Relaxed structures: amorphous Co71B15Cu7Zr7

A learned potential made each cell by melting and quenching, and DFT then relaxed it at 0 K.

A cell of the glass, with its volume free (B15Co70Cu7Zr7), relaxed in r2SCAN:
99
Lattice="10.2372 0 0 0 10.2372 0 0 0 10.2372" pbc="T T T"
Co 8.575 3.46 0.028
B 4.349 7.559 0.096
Co 6.944 1.859 0.228
Co 1.219 9.821 0.224
Zr 10.034 6.129 0.33
Co 7.197 9.545 0.268
B 4.175 4.508 0.545
Cu 2.19 5.092 0.656
Co 3.289 1.013 0.862
Co 7.682 7.301 0.946
Co 9.391 8.991 1.043
B 6.777 3.846 1.075
Co 5.699 5.649 1.094
Co 0.185 1.439 1.235
Co 4.985 2.849 1.291
Co 3.293 9.026 1.28
Co 2.17 2.847 1.607
Co 5.552 0.465 1.655
Co 0.022 3.868 1.705
Cu 1.147 8.027 1.733
Co 5.547 8.262 1.704
Co 8.347 0.785 1.792
Co 8.101 5.17 1.793
Co 3.491 6.836 2.01
Co 7.955 2.882 2.504
Co 3.739 4.478 2.535
Co 1.412 5.868 2.703
Co 7.626 8.969 2.733
Co 1.832 0.469 2.775
B 9.8 5.212 3.043
Co 6.786 6.698 3.053
Co 3.632 1.967 3.195
Co 6.127 4.278 3.216
B 4.884 5.945 3.219
Co 9.298 7.233 3.16
Co 10.032 9.67 3.162
Co 4.105 9.776 3.372
Cu 5.98 1.863 3.71
Zr 10.159 2.326 3.788
Co 1.833 3.974 3.779
Co 8.217 0.753 4.247
Co 4.851 7.706 4.221
Zr 1.874 8.1 4.158
Co 8.22 5.192 4.266
Co 6.213 9.718 4.327
Co 3.198 5.814 4.59
B 8.689 9.098 4.585
B 2.631 0.24 4.661
Co 4.029 3.628 4.836
Co 0.432 5.757 4.902
Co 7.708 3.065 4.985
Co 2.161 2.115 5.096
Co 7.477 7.558 5.051
Co 5.667 5.655 5.189
Co 0.503 0.145 5.36
Co 4.403 1.04 5.521
Co 9.906 7.985 5.65
B 8.899 6.28 5.804
Co 3.275 9.027 5.925
Co 6.782 1.188 6.05
B 9.024 1.611 5.993
Co 9.669 3.903 5.971
B 4.024 7.075 6.079
Co 1.747 4.21 6.245
Co 5.726 3.39 6.258
B 2.35 0.645 6.458
Co 1.992 6.754 6.557
Zr 5.767 8.888 6.727
Cu 7.646 4.932 6.812
Cu 8.578 9.792 6.757
Co 0.578 1.958 7.001
Co 3.839 5.072 6.993
Co 3.462 2.59 7.206
B 5.278 1.646 7.339
Co 5.757 6.258 7.447
Co 7.922 7.341 7.437
Co 8.005 2.553 7.546
Co 10.023 6.276 7.499
Zr 1.168 8.975 7.69
Co 3.847 0.15 7.822
B 1.731 3.28 8.086
Co 3.785 7.809 8.061
Co 9.691 4.117 8.302
Co 6.719 0.644 8.376
Cu 1.788 5.314 8.536
B 7.45 9.028 8.565
Co 2.022 1.217 8.889
Zr 5.84 3.877 8.901
Co 9.218 8.299 9.116
Zr 9.294 0.86 9.167
Co 7.866 5.642 9.281
Co 4.757 1.595 9.401
Co 4.076 5.844 9.367
Co 6.188 7.444 9.386
B 2.95 9.491 9.413
Co 3.18 3.289 9.603
Co 0.777 3.083 9.823
Co 4.968 9.472 9.752
Cu 2.159 7.432 9.859

A cell of the glass, with its volume free (B15Co72Cu7Zr7), relaxed in r2SCAN:
101
Lattice="10.3231 0 0 0 10.3231 0 0 0 10.3231" pbc="T T T"
Co 5.437 10.211 0.05
Zr 2.263 7.113 0.05
B 10.065 7.139 0.105
Co 6.402 8.063 0.412
Cu 7.969 9.967 0.393
B 4.812 6.839 0.467
Co 10.251 9.101 0.628
B 0.609 0.698 0.663
Cu 2.516 9.813 0.67
Co 10.039 5.118 0.857
Co 8.23 6.801 0.895
Co 0.626 3.001 1.189
Cu 4.179 5.088 1.306
Co 6.733 1.533 1.384
Co 7.625 4.564 1.605
Co 4.245 8.421 1.609
Co 4.293 1.085 1.756
Co 9.275 1.393 1.776
Co 3.043 3.113 1.756
Cu 1.884 5.304 1.913
Co 0.001 7.176 2.186
Co 1.773 1.223 2.26
Co 6.069 9.646 2.368
Cu 5.48 3.48 2.532
B 3.382 6.698 2.469
B 7.87 0.265 2.624
Co 1.991 8.184 2.605
Co 8.075 8.375 2.565
Zr 5.929 6.48 2.728
B 7.493 2.847 2.76
Co 9.342 3.633 2.941
B 0.155 5.276 2.962
Co 8.586 6.021 3.239
Zr 10.28 9.812 3.234
B 0.169 1.987 3.321
Co 3.335 9.978 3.323
Co 1.407 3.594 3.539
Co 3.602 5.048 3.74
Co 3.479 2.362 3.869
Co 8.507 1.681 4.102
Co 1.538 6.355 4.061
Zr 5.913 1.342 4.21
Co 3.697 7.644 4.231
Co 7.257 4.282 4.34
Co 7.804 9.729 4.474
Co 1.729 1.045 4.646
Co 5.614 8.773 4.556
Co 7.446 7.292 4.731
Co 9.732 7.732 4.819
Co 9.964 4.921 4.916
Co 4.976 3.747 5.054
Co 10.258 2.611 5.264
Co 1.728 8.623 5.276
Co 5.52 6.133 5.467
Co 3.676 10.068 5.572
Co 2.229 3.997 5.692
Co 9.927 0.041 5.783
Co 3.176 6.149 5.972
Co 3.665 1.973 6.276
Co 8.19 3.351 6.318
Co 0.847 6.365 6.288
Co 7.916 1.053 6.404
B 1.512 2.137 6.359
B 6.349 4.404 6.42
B 6.332 7.861 6.443
Co 8.088 8.855 6.518
Co 5.946 10.164 6.525
Co 4.39 8.137 6.687
Co 1.683 0.171 6.879
Zr 8.301 6.098 6.872
Co 5.871 2.249 7.017
Co 0.065 4.204 7.103
Co 4.335 4.277 7.241
Cu 10.297 8.454 7.188
Co 10.165 1.839 7.525
Co 5.752 6.347 7.84
Co 2.211 8.127 7.784
Co 2.166 5.244 7.948
B 3.646 6.7 7.924
Co 2.286 2.841 8.036
Zr 3.896 0.135 8.325
B 8.696 3.261 8.321
Co 6.783 4.02 8.337
Co 8.839 10.186 8.275
Co 6.531 8.754 8.361
Co 0.239 6.271 8.64
Co 6.937 1.198 8.907
Co 0.95 10.163 9.006
Co 8.726 7.978 9.105
B 7.149 6.85 9.212
Co 4.446 8.019 9.242
B 0.455 8.239 9.176
Co 0.215 3.721 9.321
Co 4.163 5.379 9.301
Co 8.551 5.272 9.397
Co 9.588 1.511 9.714
Zr 4.989 2.873 9.973
Cu 2.294 1.72 10.136
Co 2.358 4.203 10.09
Co 8.002 3.042 10.282
Co 6.271 5.476 10.308

A cell of the glass, with its volume free (B15Co70Cu7Zr7), relaxed in r2SCAN:
99
Lattice="10.263 0 0 0 10.263 0 0 0 10.263" pbc="T T T"
B 1.592 7.727 0.149
Cu 3.997 10.17 0.243
Co 0.221 5.994 0.308
B 7.353 0.955 0.39
Co 9.366 0.997 0.368
Co 5.142 3.318 0.382
Zr 9.627 8.701 0.67
Co 3.086 4.533 0.929
Co 8.048 6.575 0.948
B 0.811 0.625 1.183
Co 9.232 4.171 1.259
Co 1.968 9.241 1.352
Zr 6.427 9.152 1.406
Co 2.588 1.631 1.515
Co 6.918 4.316 1.479
Co 4.017 7.738 1.48
Co 5.39 1.411 1.755
Co 1.88 6.629 1.825
B 5.008 4.893 1.9
Co 7.846 1.95 2.054
Co 0.047 2.231 2.336
Co 6.002 6.58 2.296
Co 1.286 4.309 2.386
Co 3.924 9.866 2.577
Co 9.033 10.247 2.6
Co 4.067 3.391 2.765
B 7.74 5.678 2.877
Co 9.782 5.869 2.901
Co 8.176 7.873 3.131
Cu 0.392 8.158 3.077
B 2.037 2.595 3.248
Co 3.858 5.887 3.265
Co 8.501 3.719 3.446
Co 2.801 8.103 3.499
Zr 1.354 0.289 3.646
B 5.304 0.253 3.828
Co 6.261 2.165 3.787
Co 5.991 4.622 3.806
Co 5.44 8.277 3.928
Co 3.732 1.499 3.952
B 6.835 6.72 4.081
Co 1.564 6.177 4.165
Co 7.172 9.991 4.163
Co 8.675 1.544 4.446
Co 2.527 4.042 4.53
Co 0.542 2.705 4.664
Cu 9.365 9.374 4.779
Co 8.059 5.407 5.004
B 4.187 5.141 5.124
Co 9.875 7.095 5.131
Co 3.782 9.617 5.178
Co 4.644 3.19 5.293
B 9.002 3.454 5.403
Co 3.505 7.162 5.449
Co 5.731 6.374 5.611
Co 1.347 8.778 5.559
Co 0.209 4.854 5.653
Co 7.619 7.885 5.728
Co 5.554 0.864 5.833
Co 6.975 3.184 5.834
Co 0.175 0.67 6.222
Zr 2.7 1.556 6.346
B 8.856 2.011 6.441
Co 7.881 0.033 6.468
Co 1.451 6.683 6.577
Co 5.499 8.651 6.579
B 7.1 5.058 6.785
Cu 2.567 4.533 6.873
Co 5.077 4.675 6.984
Co 8.957 6.202 7.025
Cu 0.646 2.914 7.21
Co 2.86 8.699 7.22
Co 9.642 8.876 7.257
Co 8.662 3.816 7.487
Co 4.902 2.433 7.627
Cu 4.094 6.692 7.749
B 6.238 0.006 7.759
Co 7.194 1.851 7.777
B 7.376 8.543 7.765
Co 6.697 6.66 7.875
Co 4.139 0.16 7.985
Cu 0.473 5.124 8.241
Co 9.436 1.303 8.313
Co 0.905 7.61 8.563
Co 6.431 4.008 8.679
Co 3.758 4.211 8.891
Co 8.907 7.313 8.946
Co 5.538 8.728 8.992
Co 7.808 9.942 9.124
Zr 1.464 10.231 9.054
Co 5.769 1.161 9.514
Co 8.409 5.088 9.47
Co 2.426 5.97 9.527
Co 3.31 8.166 9.513
Co 3.398 2.061 9.556
B 7.242 7.955 9.655
Co 7.96 2.771 9.895
Zr 0.759 3.054 10.031
Zr 5.438 6.152 10.045

A cell of the glass, with its volume free (B15Co72Cu7Zr7), relaxed in r2SCAN:
101
Lattice="10.3191 0 0 0 10.3191 0 0 0 10.3191" pbc="T T T"
Co 6.547 8.407 0.042
Zr 6.255 3.454 0.268
Co 1.835 4.097 0.337
Co 2.68 6.229 0.34
Co 3.802 8.501 0.566
B 5.268 9.929 0.566
Co 8.378 2.005 0.726
Co 1.882 1.329 0.884
Cu 8.771 4.576 0.936
B 4.314 5.038 0.939
Co 8.222 9.931 0.868
B 2.167 9.577 1.027
Cu 3.72 2.951 1.23
Co 8.653 7.351 1.259
Co 0.039 9.396 1.349
Co 0.475 6.08 1.375
Co 6.489 6.107 1.45
Co 3.94 0.52 1.914
Co 6.411 0.87 1.911
Co 0.007 1.601 2.176
Co 5.54 8.672 2.218
Co 4.335 6.674 2.341
Co 2.069 7.711 2.338
Co 0.546 3.895 2.504
Co 2.627 5.021 2.465
B 8.357 1.083 2.57
B 3.425 9.108 2.583
Cu 7.32 3.432 2.686
Co 4.968 4.358 2.758
B 7.441 7.337 2.877
Co 1.561 10.2 2.884
Co 10.021 7.976 3.021
Co 7.691 9.325 3.049
Cu 8.915 5.563 3.084
Co 5.021 2.106 3.309
Co 2.477 2.483 3.309
Co 6.664 5.687 3.749
Co 0.862 6.203 3.875
B 2.78 6.476 3.881
Co 9.568 10.267 3.898
Co 9.221 2.715 3.956
Co 5.552 10.138 3.954
Co 7.24 1.45 4.276
Co 3.783 8.155 4.301
B 10.177 4.611 4.413
Co 6.187 7.851 4.507
Co 0.822 1.398 4.71
B 3.969 3.274 4.723
Co 4.424 5.654 4.745
Co 6.101 3.708 4.779
Zr 3.159 0.332 4.851
Co 2.244 4.43 4.852
Co 1.188 8.688 4.877
Zr 8.771 7.5 5.185
Co 8.388 4.58 5.503
Co 7.469 9.844 5.521
Co 5.165 1.661 5.796
Co 0.274 3.343 5.819
B 10.07 9.769 5.817
B 4.782 7.363 5.921
Cu 2.512 6.727 5.966
Co 9.1 1.33 6.083
Co 0.275 5.789 6.104
Co 6.441 5.817 6.051
Co 5.158 9.38 6.13
Co 2.517 2.483 6.281
Co 7.054 2.78 6.619
Co 4.552 3.909 6.569
Co 3.102 8.86 6.913
Co 1.255 0.346 6.989
B 8.906 3.15 6.997
B 9.838 4.557 7.433
Co 8.842 9.701 7.417
Co 6.499 0.409 7.472
Cu 4.392 6.114 7.465
Co 8.525 6.088 7.529
Co 3.807 0.76 7.556
Zr 0.544 8.004 7.565
Zr 6.65 7.87 7.694
Co 0.253 2.523 7.941
Zr 1.989 4.714 7.88
B 3.693 2.781 7.952
Cu 6.314 4.811 8.204
Co 5.586 2.424 8.318
Co 8.21 1.691 8.509
Co 2.965 7.469 8.74
Co 4.806 9.36 8.82
Co 8.533 3.964 8.915
Co 2.179 2.065 8.98
B 7.781 9.732 9.088
Co 2.44 9.874 9.206
Co 4.054 4.229 9.347
Co 10.212 5.785 9.34
Co 8.954 8.11 9.408
Zr 10.271 0.329 9.465
Co 7.64 6.173 9.746
Co 6.539 0.724 9.849
Co 4.19 1.192 9.935
Co 5.068 6.461 9.887
Co 10.313 2.971 10.216
Co 1.143 7.979 10.272
